Relaxed structures from a DFT study of the 180° domain wall on (11-20) in wurtzite Al0.750Sc0.125Y0.125N

They can include metastable forms and reference structures, such as a clean host or a free molecule. Learned potentials proposed many of the starting structures, and made any amorphous part.

The alloy with the wall at one place (90 Al, 120 N, 15 Sc and 15 Y atoms), relaxed in r2SCAN+rVV10:
240
Lattice="10.1581 0 0 0 11.2505 0 -0.011 2.716 24.4094" pbc="T T T"
N 0.361 10.463 0.718
N 2.77 3.117 0.768
N 7.786 3.061 0.847
Y 5.069 3.169 0.835
N 0.256 4.905 0.796
Al 7.457 4.938 0.849
Al 10.006 8.665 0.831
N 2.845 8.76 0.832
Al 2.268 10.539 0.803
Al 9.836 3.111 0.893
Al 2.175 4.926 0.899
N 5.56 5.311 0.878
Al 4.741 8.74 0.891
Sc 7.527 10.68 0.853
N 5.37 10.498 0.985
N 8.122 8.783 1.057
N 0.425 7.62 2.299
N 2.715 0.351 2.36
Sc 10.154 0.369 2.445
Al 2.269 2.254 2.397
N 8.14 5.608 2.449
Al 9.981 5.809 2.431
Al 4.705 5.9 2.37
Al 2.323 7.709 2.365
Al 4.671 11.489 2.425
N 8.126 0.482 2.458
Al 7.403 2.159 2.534
N 0.388 2.412 2.487
N 2.81 5.809 2.491
N 5.023 7.767 2.456
N 5.499 1.907 2.628
Y 7.281 7.619 2.652
N 5.548 4.736 3.663
Al 4.846 2.996 4
N 2.912 3.078 4.031
Al 7.454 4.805 3.981
N 2.658 8.731 4.015
Al 4.587 8.755 3.984
N 4.953 10.588 4.028
N 8.022 3.043 4.119
Al 9.931 3.129 4.121
Al 2.229 4.883 4.085
N 0.328 4.971 4.122
Sc 0.021 8.709 4.109
Al 2.39 10.685 4.083
Y 7.262 10.645 4.162
N 0.483 10.732 4.246
N 8.186 8.688 4.319
N 5.621 7.887 5.311
Y 4.998 5.793 5.494
N 5.438 2.221 5.623
Al 4.748 11.664 5.587
N 0.408 2.229 5.714
Al 2.304 2.214 5.67
Al 7.399 2.23 5.728
N 2.77 5.676 5.716
N 7.884 5.834 5.657
Al 9.859 5.823 5.736
Al 7.528 7.749 5.736
Al 9.968 11.641 5.74
N 2.877 11.663 5.667
Sc 2.231 7.656 5.804
N 8.121 11.756 5.821
N 0.192 7.643 5.946
N 5.667 10.8 6.945
Al 4.833 3.112 7.215
Y 5.064 8.748 7.239
Al 7.538 10.726 7.248
N 2.895 3.064 7.33
Al 9.931 3.088 7.308
N 8.051 3.153 7.252
N 5.573 4.825 7.324
N 0.299 4.91 7.326
Al 2.196 4.872 7.334
Al 7.441 4.922 7.334
N 7.837 8.707 7.434
Al 9.796 8.686 7.44
N 0.123 10.575 7.367
Sc 2.203 10.607 7.378
N 2.827 8.653 7.488
N 5.557 2.357 8.698
Al 7.446 2.295 8.794
N 7.897 11.711 8.806
N 0.329 2.143 8.89
Al 2.274 2.13 8.922
Sc 4.744 5.827 8.905
N 8.044 5.846 8.892
N 2.611 5.859 8.937
Al 10.001 5.897 8.908
Y 5.054 11.578 8.896
Al 9.867 11.597 8.926
Al 7.377 7.586 8.995
Al 2.189 7.714 8.985
N 0.249 7.764 8.992
N 5.47 7.68 9.084
N 2.808 11.578 9.093
Sc 5.415 3.097 10.544
N 7.568 3.192 10.467
N 10.069 10.578 10.549
Al 0.466 3.088 10.582
N 2.367 3.078 10.58
Al 8.211 4.927 10.586
N 10.127 4.926 10.592
Al 0.416 8.733 10.639
N 2.323 8.689 10.629
Y 7.813 10.448 10.615
Al 2.78 4.932 10.653
N 4.668 4.927 10.679
N 7.417 8.306 10.695
Al 5.48 8.571 10.707
Al 2.986 10.472 10.656
N 4.999 10.355 10.752
N 4.694 1.851 12.006
Al 2.835 2.038 12.127
Al 0.499 11.435 12.14
N 0.073 2.09 12.197
Sc 8.143 2.186 12.18
Al 0.406 5.868 12.229
Al 8.171 7.611 12.208
N 10.062 7.742 12.23
Al 2.853 7.775 12.217
N 4.684 7.954 12.231
N 2.39 11.4 12.2
N 7.813 5.745 12.258
N 2.324 5.898 12.254
Y 5.551 5.98 12.325
Al 5.359 11.408 12.252
N 7.213 11.657 12.307
N 7.272 8.576 13.581
N 9.975 10.455 13.647
Y 5.375 2.903 13.835
N 2.439 3.027 13.782
Al 0.501 3.07 13.838
Al 0.486 8.669 13.812
Al 5.374 8.709 13.766
Sc 7.882 10.54 13.823
Al 2.958 10.56 13.822
N 7.607 3.077 13.936
Al 8.19 4.841 13.895
Al 2.869 4.922 13.851
N 10.105 4.921 13.863
N 2.379 8.706 13.855
N 4.92 10.577 13.918
N 4.713 4.926 14.019
N 4.898 7.588 15.224
N 2.328 11.585 15.279
Al 2.911 2.131 15.444
N 9.952 2.273 15.444
N 7.355 5.609 15.444
Al 2.929 7.638 15.368
N 0.026 7.724 15.436
Sc 0.291 11.514 15.385
Al 8.054 2.18 15.53
Al 0.481 5.845 15.462
N 2.356 5.835 15.451
Al 5.434 5.764 15.473
Y 7.974 7.703 15.478
Al 5.474 11.494 15.535
N 7.496 11.553 15.606
N 4.819 2.006 15.741
N 2.256 3.18 16.868
N 4.741 10.592 16.945
Al 0.385 3.142 17.007
Al 2.942 4.937 17.037
N 9.936 4.969 17.04
Sc 2.719 10.501 17.031
Al 5.489 3.138 17.113
N 7.444 3.085 17.1
Al 8.009 4.88 17.07
N 4.868 4.953 17.087
N 2.439 8.403 17.065
Al 0.49 8.538 17.121
Y 5.32 8.553 17.156
N 0.009 10.438 17.204
Al 8.152 10.597 17.152
N 7.571 8.813 17.394
N 7.596 11.681 18.526
N 10.091 2.123 18.647
Al 8.106 2.195 18.649
N 7.399 5.814 18.649
Sc 2.771 2.269 18.672
N 4.82 2.501 18.707
N 2.308 5.696 18.731
Al 5.452 5.721 18.744
Al 0.397 5.76 18.678
Al 2.853 7.547 18.728
N 10.034 7.628 18.721
Y 5.344 11.64 18.742
Al 8.107 7.615 18.777
Al 0.494 11.488 18.764
N 2.421 11.488 18.836
N 4.701 7.404 18.894
N 2.312 8.677 20.148
N 7.43 3.061 20.243
N 9.873 4.795 20.155
Al 7.995 4.869 20.241
Al 0.359 3.019 20.316
Al 5.483 3.098 20.32
Al 0.444 8.647 20.291
Y 8.029 10.475 20.26
Al 2.942 4.826 20.373
N 4.913 4.901 20.384
N 7.528 8.311 20.402
N 0.065 10.544 20.357
Al 2.872 10.482 20.375
N 2.228 3.077 20.47
Sc 5.452 8.442 20.46
N 4.789 10.39 20.514
N 4.742 13.24 21.686
N 7.206 11.741 21.82
Al 5.35 11.48 21.918
Al 2.875 13.297 21.899
N 9.947 13.316 21.915
Al 7.988 13.428 21.852
N 2.257 5.546 21.969
Sc 0.224 5.693 21.977
Al 5.576 5.741 21.966
N 7.578 5.72 21.951
Al 8.116 7.571 21.994
N 10.094 7.796 21.976
N 2.378 11.434 22.009
Al 0.476 11.461 21.988
Y 2.809 7.651 22.062
N 5.023 7.523 22.227
N 7.383 3.054 23.391
N 4.809 4.803 23.364
Al 0.418 2.935 23.535
Sc 5.275 2.873 23.48
Al 2.906 4.777 23.54
N 7.513 8.4 23.535
N 10.059 10.539 23.529
N 2.422 2.935 23.556
Al 8.004 4.782 23.577
Al 0.377 8.73 23.625
Al 5.565 8.656 23.586
Al 2.929 10.537 23.61
N 4.988 10.535 23.58
Y 7.8 10.565 23.562
N 9.907 4.696 23.767
N 2.292 8.812 23.842

The alloy with the wall at one place (90 Al, 120 N, 15 Sc and 15 Y atoms), relaxed in r2SCAN+rVV10:
240
Lattice="10.1581 0 0 0 11.2505 0 -0.011 2.716 24.4094" pbc="T T T"
N 0.369 10.465 0.724
N 2.776 3.122 0.778
Y 5.074 3.175 0.848
N 0.264 4.908 0.802
Al 10.015 8.666 0.838
N 2.853 8.764 0.836
Al 2.275 10.543 0.808
N 7.791 3.066 0.853
Al 9.842 3.115 0.899
Al 2.183 4.929 0.906
Al 7.462 4.941 0.854
N 5.565 5.316 0.883
Al 4.748 8.743 0.895
Sc 7.535 10.681 0.856
N 5.379 10.499 0.992
N 8.13 8.785 1.065
N 0.44 7.62 2.302
Sc 0.002 0.372 2.448
N 2.727 0.354 2.365
Al 2.278 2.257 2.406
Al 9.99 5.811 2.438
Al 4.713 5.903 2.376
Al 2.337 7.712 2.37
Al 4.684 11.491 2.431
N 8.134 0.485 2.458
Al 7.41 2.16 2.536
N 0.398 2.413 2.491
N 8.149 5.61 2.451
N 2.819 5.811 2.5
N 5.027 7.77 2.462
N 5.506 1.91 2.637
Y 7.287 7.617 2.656
N 5.558 4.738 3.668
Al 4.852 3 4.009
N 2.92 3.082 4.04
Al 7.466 4.806 3.983
N 2.671 8.737 4.024
Al 4.6 8.759 3.993
N 4.976 10.589 4.032
N 8.03 3.044 4.115
Al 9.939 3.128 4.124
Al 2.235 4.882 4.094
N 0.337 4.968 4.128
Sc 0.042 8.707 4.11
Al 2.399 10.692 4.08
Y 7.282 10.633 4.158
N 0.493 10.737 4.249
N 8.209 8.678 4.315
N 5.64 7.889 5.315
Y 4.995 5.801 5.493
N 5.443 2.227 5.634
Al 4.769 11.663 5.586
N 0.415 2.228 5.719
Al 2.316 2.219 5.683
Al 7.401 2.23 5.719
N 2.772 5.672 5.729
N 7.904 5.832 5.653
Al 9.884 5.819 5.748
Al 7.549 7.743 5.732
Al 9.962 11.643 5.738
N 2.898 11.671 5.66
Sc 2.257 7.654 5.814
N 8.117 11.756 5.816
N 0.218 7.637 5.94
N 5.67 10.804 6.967
Al 4.861 3.119 7.234
N 8.039 3.15 7.232
Al 9.918 3.093 7.299
N 5.566 4.851 7.329
Al 7.442 4.921 7.31
Y 5.125 8.739 7.262
N 0.124 10.554 7.345
Sc 2.18 10.58 7.316
Al 7.55 10.74 7.261
N 2.906 3.061 7.351
N 0.314 4.913 7.357
Al 2.23 4.878 7.365
N 7.857 8.705 7.418
Al 9.82 8.67 7.427
N 2.879 8.641 7.501
N 5.591 2.347 8.73
Al 7.467 2.271 8.803
Y 4.85 11.601 8.842
N 7.982 11.69 8.813
N 0.302 2.162 8.894
Al 2.179 2.174 8.941
N 8.008 5.861 8.873
Al 9.927 5.877 8.938
Al 9.9 11.559 8.939
N 2.729 5.832 8.988
Sc 4.871 5.843 8.97
Al 7.444 7.645 9.021
N 0.325 7.73 8.976
Al 2.226 7.701 9.006
N 2.622 11.59 9.053
N 5.567 7.758 9.188
N 8.094 3.189 10.329
Sc 4.81 3.043 10.463
Al 9.958 3.112 10.488
N 5.632 4.855 10.548
Al 7.49 4.946 10.49
Y 7.409 10.409 10.527
N 0.265 10.508 10.539
N 2.663 3.084 10.57
Al 2.162 4.946 10.615
N 0.26 4.977 10.587
N 8.148 8.341 10.586
N 2.778 8.638 10.6
Al 9.979 8.584 10.612
Al 4.709 8.675 10.598
N 5.191 10.438 10.642
Al 2.214 10.533 10.586
N 5.502 1.826 11.908
N 0.24 2.127 12.148
Al 2.178 2.076 12.129
Sc 7.602 2.183 12.066
Al 7.379 7.686 12.123
N 5.467 7.999 12.107
Al 4.728 11.42 12.111
Al 9.986 11.469 12.138
N 2.704 5.838 12.21
N 7.874 5.822 12.227
Al 9.872 5.893 12.193
N 0.338 7.686 12.217
Al 2.245 7.677 12.173
N 2.768 11.493 12.168
N 8.134 11.546 12.151
Y 4.997 5.925 12.308
N 7.391 8.665 13.709
N 10.071 10.439 13.743
N 2.369 3.009 13.815
N 2.429 8.695 13.825
Al 5.465 8.764 13.773
Al 2.924 10.549 13.84
Y 5.236 2.824 13.87
Al 0.373 3.1 13.852
N 7.489 3.053 13.949
Al 8.038 4.823 13.915
Al 2.818 4.874 13.892
N 9.986 4.93 13.863
Al 0.499 8.673 13.851
N 4.929 10.617 13.869
Sc 7.946 10.576 13.855
N 4.667 4.829 14.128
N 4.883 7.567 15.147
Al 2.93 7.624 15.336
N 2.329 11.571 15.303
N 2.314 5.826 15.446
Sc 0.3 11.533 15.427
Al 2.864 2.118 15.49
Al 7.998 2.187 15.536
N 9.899 2.291 15.451
N 7.319 5.608 15.475
Al 5.426 5.746 15.488
Al 0.444 5.84 15.454
N 0.054 7.72 15.45
Y 8.016 7.686 15.511
Al 5.464 11.476 15.534
N 7.463 11.574 15.629
N 4.77 1.966 15.816
N 2.22 3.188 16.887
N 4.745 10.531 16.925
Al 0.35 3.151 17.02
Al 2.918 4.944 17.047
N 9.911 4.979 17.048
Sc 2.726 10.476 17.043
Al 5.464 3.145 17.138
N 7.416 3.09 17.122
Al 7.985 4.88 17.091
N 4.843 4.967 17.116
N 2.449 8.383 17.054
Al 0.5 8.534 17.133
Y 5.318 8.498 17.122
N 0.003 10.431 17.223
Al 8.133 10.598 17.161
N 7.56 8.814 17.406
N 7.58 11.682 18.537
N 10.076 2.123 18.656
Al 8.088 2.197 18.662
Sc 2.763 2.274 18.686
N 4.808 2.502 18.735
N 2.297 5.701 18.742
Al 0.387 5.765 18.687
N 7.389 5.822 18.667
Al 2.853 7.549 18.732
N 10.03 7.632 18.729
Y 5.329 11.633 18.708
Al 5.442 5.726 18.767
Al 8.101 7.623 18.79
Al 0.491 11.488 18.773
N 2.424 11.49 18.835
N 4.699 7.413 18.903
N 2.312 8.688 20.146
N 9.868 4.798 20.164
Al 0.351 3.021 20.325
Al 5.479 3.1 20.338
N 7.426 3.067 20.258
Al 7.991 4.874 20.253
Al 0.442 8.655 20.298
Y 8.023 10.487 20.271
Al 2.937 4.829 20.383
N 4.907 4.905 20.4
N 7.53 8.322 20.414
Al 2.877 10.492 20.38
N 0.063 10.551 20.366
N 2.221 3.08 20.482
Sc 5.454 8.46 20.458
N 4.797 10.412 20.508
N 4.742 13.25 21.708
N 7.21 11.75 21.837
Al 5.354 11.492 21.922
Al 2.876 13.303 21.911
N 9.947 13.32 21.926
Al 7.989 13.435 21.865
N 2.257 5.553 21.979
Sc 0.225 5.698 21.985
N 7.578 5.728 21.961
Al 5.576 5.753 21.976
Al 8.118 7.577 22.002
N 10.099 7.801 21.982
N 2.381 11.439 22.015
Al 0.478 11.465 21.996
Y 2.81 7.658 22.062
N 5.024 7.537 22.225
N 7.386 3.063 23.401
N 4.812 4.815 23.376
Al 0.422 2.941 23.543
Sc 5.278 2.884 23.494
Al 2.909 4.785 23.55
N 7.516 8.404 23.542
N 10.065 10.542 23.536
N 2.425 2.944 23.566
Al 8.007 4.79 23.585
Al 0.383 8.734 23.632
Al 5.568 8.661 23.59
Al 2.935 10.541 23.614
N 4.992 10.539 23.583
Y 7.806 10.567 23.571
N 9.91 4.7 23.774
N 2.299 8.815 23.847

The alloy with the wall at one place (90 Al, 120 N, 15 Sc and 15 Y atoms), relaxed in r2SCAN+rVV10:
240
Lattice="10.1581 0 0 0 11.2505 0 -0.011 2.716 24.4094" pbc="T T T"
N 0.37 10.458 0.721
N 2.773 3.115 0.778
Y 5.07 3.168 0.847
N 0.262 4.902 0.803
Al 10.013 8.661 0.833
N 2.85 8.757 0.836
Al 2.275 10.537 0.807
N 7.786 3.059 0.855
Al 9.838 3.11 0.901
Al 2.181 4.924 0.907
Al 7.456 4.934 0.86
N 5.559 5.311 0.888
Al 4.744 8.736 0.898
Sc 7.526 10.674 0.852
N 5.371 10.495 0.993
N 8.128 8.779 1.051
N 0.432 7.614 2.301
N 2.721 0.348 2.366
Sc 10.155 0.368 2.44
N 8.13 0.482 2.45
Al 2.272 2.252 2.407
Al 9.985 5.804 2.438
Al 4.707 5.898 2.381
Al 2.33 7.708 2.371
Al 4.679 11.485 2.437
Al 7.403 2.155 2.537
N 0.392 2.409 2.492
N 8.145 5.601 2.455
N 2.812 5.807 2.502
N 5.024 7.766 2.469
N 5.499 1.905 2.64
Y 7.285 7.61 2.64
N 5.549 4.733 3.673
Al 4.844 2.994 4.013
N 2.911 3.078 4.041
Al 7.456 4.801 3.987
N 2.663 8.736 4.023
Al 4.595 8.756 4.002
N 4.979 10.585 4.039
N 8.021 3.037 4.118
Al 9.929 3.123 4.124
Al 2.225 4.878 4.094
N 0.328 4.963 4.128
Sc 0.027 8.7 4.107
Y 7.281 10.63 4.149
Al 2.382 10.687 4.078
N 0.475 10.731 4.244
N 8.19 8.667 4.311
N 5.615 7.886 5.339
Y 4.982 5.795 5.498
N 5.431 2.222 5.641
Al 4.759 11.656 5.596
N 0.402 2.221 5.718
Al 2.303 2.214 5.682
Al 7.388 2.224 5.721
N 2.759 5.671 5.728
N 7.89 5.828 5.655
Al 9.873 5.817 5.745
Al 7.526 7.738 5.731
Al 9.947 11.636 5.736
N 2.886 11.666 5.653
Sc 2.25 7.654 5.815
N 8.099 11.747 5.821
N 0.209 7.634 5.933
N 5.642 10.801 6.994
Al 4.842 3.115 7.24
N 8.026 3.144 7.234
N 2.89 3.058 7.35
Al 9.906 3.088 7.298
N 5.553 4.849 7.337
Al 7.428 4.916 7.312
Y 5.114 8.732 7.292
N 0.117 10.55 7.338
Sc 2.179 10.579 7.314
Al 7.526 10.734 7.265
N 0.301 4.909 7.353
Al 2.219 4.876 7.362
N 7.841 8.697 7.418
Al 9.811 8.665 7.419
N 2.871 8.64 7.504
N 5.57 2.361 8.747
Al 7.448 2.272 8.803
N 7.96 11.687 8.819
N 0.286 2.154 8.893
Al 2.167 2.172 8.946
N 7.984 5.849 8.879
Al 9.906 5.87 8.931
Y 4.856 11.601 8.884
Al 9.884 11.555 8.925
N 2.73 5.83 8.982
Sc 4.869 5.84 8.984
Al 7.432 7.636 9.026
N 0.328 7.72 8.96
Al 2.233 7.7 9.014
N 2.628 11.59 9.047
N 5.556 7.759 9.238
N 8.063 3.177 10.34
Sc 4.796 3.056 10.481
Al 9.935 3.104 10.486
Al 7.472 4.948 10.519
Y 7.428 10.4 10.54
N 0.249 10.508 10.508
N 2.643 3.085 10.569
Al 2.134 4.941 10.584
N 5.601 4.885 10.6
N 0.237 4.963 10.561
N 8.142 8.33 10.567
N 2.799 8.633 10.618
Al 9.97 8.576 10.574
Al 2.211 10.539 10.573
Al 4.75 8.688 10.664
N 5.2 10.45 10.695
N 5.495 1.811 11.922
Sc 7.547 2.142 12.047
Al 9.982 11.462 12.128
N 0.208 2.142 12.173
Al 2.151 2.125 12.181
N 2.622 5.843 12.201
N 7.925 5.813 12.231
Al 9.872 5.856 12.195
N 0.338 7.675 12.177
Al 2.196 7.715 12.203
Al 7.44 7.688 12.164
N 5.569 8.077 12.243
Al 4.689 11.407 12.182
N 2.746 11.508 12.162
N 8.152 11.511 12.218
Y 4.853 6.006 12.302
N 8.096 8.638 13.605
N 0.328 10.431 13.617
N 2.724 3.035 13.745
Al 9.98 8.636 13.703
N 2.835 8.7 13.747
Al 2.228 10.54 13.72
Y 5.027 2.893 13.789
Al 9.812 3.113 13.802
Al 2.154 4.837 13.758
N 0.214 4.916 13.794
Al 4.774 8.8 13.77
Sc 7.42 10.546 13.779
N 7.832 3.081 13.895
Al 7.409 4.905 13.867
N 5.272 10.643 13.861
N 5.529 4.915 13.97
N 4.897 7.566 15.215
N 2.252 11.607 15.288
Al 2.844 2.126 15.443
N 2.346 5.809 15.409
Al 2.901 7.603 15.356
N 0.042 7.734 15.442
Sc 0.182 11.521 15.394
N 9.886 2.278 15.491
Al 5.516 5.808 15.537
Al 0.422 5.864 15.477
Al 5.449 11.525 15.541
Al 7.994 2.178 15.58
N 7.443 5.696 15.579
Y 7.971 7.762 15.577
N 7.541 11.551 15.611
N 4.817 2.014 15.772
N 2.239 3.183 16.865
N 4.71 10.591 16.913
Al 0.376 3.144 17.014
Al 2.925 4.939 17.014
N 2.442 8.397 17.049
Sc 2.689 10.513 16.996
N 7.417 3.112 17.123
Al 5.473 3.157 17.122
Al 8.041 4.894 17.126
N 4.849 4.968 17.082
N 9.953 4.966 17.067
Al 0.499 8.541 17.123
Y 5.28 8.559 17.153
N 10.148 10.433 17.22
Al 8.136 10.615 17.182
N 7.52 8.865 17.494
N 7.561 11.716 18.528
N 10.082 2.127 18.658
Al 8.092 2.213 18.665
Sc 2.758 2.278 18.674
N 4.804 2.516 18.719
N 2.31 5.698 18.73
Al 0.402 5.764 18.695
N 7.395 5.821 18.69
Al 2.849 7.548 18.729
N 10.025 7.631 18.724
Y 5.313 11.647 18.717
Al 5.445 5.727 18.757
Al 8.094 7.624 18.818
Al 0.491 11.491 18.77
N 2.42 11.49 18.826
N 4.696 7.411 18.902
N 2.304 8.683 20.143
N 9.873 4.799 20.171
Y 8.01 10.48 20.24
Al 0.355 3.021 20.326
Al 5.479 3.102 20.33
N 7.426 3.072 20.26
Al 7.993 4.876 20.269
Al 0.435 8.653 20.298
Al 2.942 4.828 20.378
N 4.909 4.906 20.395
N 7.532 8.316 20.444
N 0.051 10.549 20.36
Al 2.872 10.485 20.368
N 2.225 3.079 20.477
Sc 5.457 8.448 20.466
N 4.792 10.398 20.503
N 4.742 13.242 21.694
N 7.21 11.739 21.818
Al 5.354 11.482 21.916
Al 2.875 13.297 21.902
N 9.947 13.316 21.924
Al 7.987 13.427 21.86
N 2.26 5.55 21.976
Sc 0.228 5.694 21.992
Al 5.575 5.747 21.977
N 7.577 5.723 21.974
Al 8.121 7.571 22.021
N 10.102 7.796 21.986
N 2.379 11.432 22.007
Al 0.474 11.46 21.989
Y 2.807 7.657 22.06
N 5.021 7.53 22.232
N 7.38 3.052 23.398
N 4.811 4.805 23.374
Al 0.422 2.933 23.542
Sc 5.27 2.873 23.489
Al 2.909 4.779 23.547
N 10.069 10.537 23.533
N 2.427 2.936 23.562
Al 8.004 4.778 23.59
N 7.514 8.4 23.556
Al 0.385 8.729 23.634
Al 5.566 8.658 23.596
Al 2.932 10.537 23.611
N 4.991 10.536 23.582
Y 7.812 10.561 23.554
N 9.908 4.691 23.778
N 2.3 8.809 23.849
